Computed properties of LiSrTiH6 (F-43m)

The formula and the starting structure were drawn at random, so another structure may well be more stable.

How was it computed?
Structure relaxed by PBEsol in the program GPAW. Relaxed separately: the machine-learned potential PET-OMat-S+D3(BJ).

Computing times, on virtual CPUs of a shared server
Method | k-points | One run
PBEsol (GPAW) | 6×6×6 | 32 s on 2 CPUs
r2SCAN (VASP) | 6×6×6 | not given
HSE06 (VASP) | 3×3×3 | not given
PET-OMat-S+D3(BJ) | n/a | under 1 s on 1 CPU
One run is the wall time to compute the 9-atom cell from scratch, at fixed geometry with those k-points, plus any analysis of its bands, orbitals and charges, which differs between methods.

Bulk LiSrTiH6 was computed with parallel spins. At its relaxed geometry under PBEsol, the lower of two antiparallel starts ends about 20 meV per magnetic atom higher, and no other order was tried.

Where are the atoms?
The crystal is cubic (F-43m). Its primitive cell in POSCAR format:
LiSrTiH6
1.0
0 4.6384 -2.678
4.3731 1.5461 -2.678
0 0 -5.3559
H Li Ti Sr
6 1 1 1
Direct
0.5058 0.5058 0.9942
0.5058 0.9942 0.9942
0.9942 0.5058 0.9942
0.5058 0.9942 0.5058
0.9942 0.5058 0.5058
0.9942 0.9942 0.5058
0.25 0.25 0.25
0.75 0.75 0.75
0.5 0.5 0.5

What is known of its stability?
At 0 K, PET-OMat-S+D3(BJ) finds no imaginary vibration in a supercell of 72 atoms.

What does the calculation predict?
Property | PBEsol | PET-OMat-S+D3(BJ)
Formation energy (eV/atom) | −0.203 | −0.235
Spin moment per atom (μB) | 0.11 | n/a
Volume per atom (Å³) | 12.07 | 12.04
Bulk modulus (GPa) | n/a | 37

It has no band gap in PBEsol.